Relaxed point defects in TeSeBe2 (Pna21)

Each is one defect in a periodic cell, named by the atoms that it adds and removes. Nearby atoms may have rearranged, and its site needn't be the most stable one. Unless it was free, the lattice is the bulk crystal's, which may come from another functional.

One interstitial H atom (Be32HSe16Te16, charge +1), loosely relaxed in r2SCAN:
65
Lattice="-6.6026 -7.6275 6.2973 6.6026 -7.6275 6.2973 -6.6026 7.6275 6.2973" pbc="T T T"
Te -0.596 -0.945 3.141
Be -2.678 2.75 3.851
Be 0.451 -2.958 4.02
Be -2.855 -0.859 4.015
Te -2.572 -5.028 6.204
Te -6.034 -6.667 6.287
Te 0.515 -6.674 6.277
Te 3.856 -4.763 6.29
Se -6.169 -2.821 6.292
Se 0.507 -2.83 6.29
Se -2.799 -0.953 6.285
Te -6.048 0.952 6.287
Te -2.748 2.853 6.288
Se -6.118 4.787 6.293
H -3.909 -3.957 6.427
Be -7.312 -1.003 7.011
Be -0.654 -1.043 7.018
Be -7.275 6.584 7.001
Be -4.148 -2.456 7.112
Be -7.09 2.971 7.149
Be -3.809 -6.915 7.209
Be 2.814 -6.763 7.191
Be -7.099 -4.671 7.203
Be -3.792 0.866 7.188
Be -0.373 -4.603 7.256
Te -3.895 -10.506 9.439
Te -0.592 -8.573 9.435
Se -3.836 -6.684 9.442
Se 2.764 -6.676 9.44
Se -7.139 -4.778 9.45
Te -7.203 -0.945 9.444
Te -0.596 -0.94 9.449
Se -3.834 0.956 9.446
Se -7.114 2.853 9.407
Te 2.714 -10.519 9.459
Se -0.521 -4.768 9.464
Te -3.899 -2.869 9.45
Be -9.252 2.715 10.017
Be -5.984 -6.577 10.148
Be 0.633 -6.585 10.148
Be -2.67 -4.888 10.129
Be -5.975 1.053 10.123
Be -2.674 2.756 10.147
Be 0.441 -10.589 10.312
Be -2.851 -8.495 10.327
Be -6.17 -2.966 10.338
Be 0.456 -2.945 10.34
Be -9.463 -0.877 10.318
Be -2.851 -0.843 10.341
Se -2.822 -8.586 12.583
Te -6.06 -6.677 12.584
Te -2.752 -4.758 12.57
Se -6.106 -2.852 12.595
Se -9.413 -1.031 12.583
Se -2.824 -0.95 12.599
Be -3.954 -10.387 13.299
Be -10.588 -2.803 13.3
Be -3.967 -2.766 13.297
Be -7.279 -1.075 13.301
Be -3.802 -6.778 13.453
Be -7.094 -4.664 13.48
Te -3.896 -10.51 15.732
Se -3.843 -6.696 15.709
Se -7.139 -4.774 15.741
Be -5.976 -6.567 16.435

One interstitial H atom (Be32HSe16Te16, charge -1), relaxed in r2SCAN:
65
Lattice="-6.6026 -7.6275 6.2973 6.6026 -7.6275 6.2973 -6.6026 7.6275 6.2973" pbc="T T T"
Te -0.549 -0.96 3.137
Be -2.645 2.765 3.906
Be 0.477 -2.986 4.036
Be -2.821 -0.866 3.991
Se -2.671 -0.98 6.207
Te -6.029 -6.688 6.299
Te 0.572 -6.707 6.312
Te -2.746 -4.777 6.312
Te 3.876 -4.783 6.3
Se 0.518 -2.886 6.295
Se -6.158 -2.829 6.292
Te -6.109 0.95 6.259
Te -2.763 2.838 6.309
Se -6.078 4.767 6.292
Be -0.606 -1.074 7.008
Be -7.227 6.561 7.002
Be -3.735 -6.777 7.154
Be 2.829 -6.794 7.195
Be -7.066 -4.667 7.191
Be -0.512 -4.699 7.16
Be -7.067 2.968 7.192
Be -4.244 -2.145 7.266
Be -4.109 0.216 7.4
H -4.802 -0.964 7.858
Te -3.87 -10.522 9.434
Te -0.579 -8.589 9.442
Se -3.812 -6.692 9.437
Se 2.793 -6.672 9.447
Se -7.113 -4.788 9.449
Se -0.516 -4.792 9.435
Te -7.194 -0.959 9.443
Te 2.729 -10.523 9.457
Te -3.853 -2.918 9.519
Te -0.575 -0.956 9.451
Se -3.816 0.923 9.512
Se -7.114 2.833 9.453
Be 0.647 -6.583 10.134
Be -2.65 2.74 10.145
Be -5.947 -6.582 10.155
Be -2.641 -4.916 10.163
Be -5.96 1.03 10.177
Be -9.248 2.72 10.209
Be 0.466 -10.602 10.336
Be -2.849 -8.502 10.325
Be 0.466 -2.98 10.328
Be -9.441 -0.868 10.339
Be -6.132 -2.974 10.35
Be -2.837 -0.886 10.395
Se -2.859 -8.604 12.585
Te -6.036 -6.678 12.597
Te -2.728 -4.772 12.612
Se -6.091 -2.862 12.607
Se -9.392 -0.978 12.591
Se -2.773 -0.981 12.636
Be -3.964 -10.421 13.303
Be -0.743 -8.673 13.273
Be -10.513 -2.794 13.271
Be -3.957 -2.776 13.32
Be -7.261 -1.073 13.297
Be -3.791 -6.779 13.487
Be -7.13 -4.664 13.459
Te -3.879 -10.513 15.741
Se -3.821 -6.684 15.744
Se -7.119 -4.787 15.737
Be -5.957 -6.582 16.453

One interstitial H atom (Be32HSe16Te16, atomic moments summing to 0.6 μB), loosely relaxed in r2SCAN:
65
Lattice="-6.6026 -7.6275 6.2973 6.6026 -7.6275 6.2973 -6.6026 7.6275 6.2973" pbc="T T T"
Te -0.589 -0.953 3.15
Be -2.677 2.743 3.852
Be 0.448 -2.975 4.021
Be -2.856 -0.854 4.038
Te -2.498 -5.144 6.176
Te 0.63 -6.723 6.298
Te -6.029 -6.648 6.289
Te 3.846 -4.771 6.298
Se 0.484 -2.854 6.285
Se -6.255 -2.773 6.297
Se -2.82 -0.923 6.293
Te -6.063 0.953 6.295
Te -2.757 2.861 6.291
Se -6.108 4.784 6.279
H -3.712 -3.676 6.502
Be -0.689 -1.064 7.014
Be -7.247 6.584 7.002
Be -4.196 -2.483 7.056
Be -7.094 2.975 7.144
Be -3.783 -6.885 7.184
Be 2.87 -6.811 7.19
Be -0.384 -4.694 7.192
Be -7.104 -4.639 7.19
Be -3.79 0.867 7.18
Te -3.894 -10.504 9.443
Te -0.597 -8.568 9.43
Se -3.849 -6.674 9.43
Se 2.763 -6.68 9.442
Se -7.142 -4.765 9.446
Se -0.527 -4.777 9.433
Te -3.916 -2.854 9.434
Te -7.217 -0.929 9.449
Se -3.829 0.955 9.44
Se -7.112 2.842 9.395
Te 2.713 -10.527 9.505
Te -0.598 -0.946 9.451
Be -5.99 -6.57 10.144
Be -2.683 -4.867 10.105
Be -5.961 1.052 10.145
Be -9.239 2.688 10.085
Be 0.623 -6.577 10.152
Be -2.679 2.753 10.155
Be 0.423 -10.58 10.34
Be -2.862 -8.476 10.319
Be -6.162 -2.952 10.342
Be 0.453 -2.963 10.32
Be -9.474 -0.87 10.324
Be -2.858 -0.86 10.342
Se -2.868 -8.573 12.575
Te -6.085 -6.688 12.584
Te -2.763 -4.761 12.565
Se -6.101 -2.863 12.605
Se -9.418 -1.049 12.585
Se -2.775 -0.991 12.601
Be -3.982 -10.392 13.29
Be -0.763 -8.628 13.302
Be -10.584 -2.806 13.299
Be -3.96 -2.774 13.335
Be -7.268 -1.072 13.291
Be -3.831 -6.772 13.45
Be -7.103 -4.666 13.481
Te -3.893 -10.518 15.727
Se -3.854 -6.695 15.702
Se -7.147 -4.772 15.742
Be -5.98 -6.566 16.44
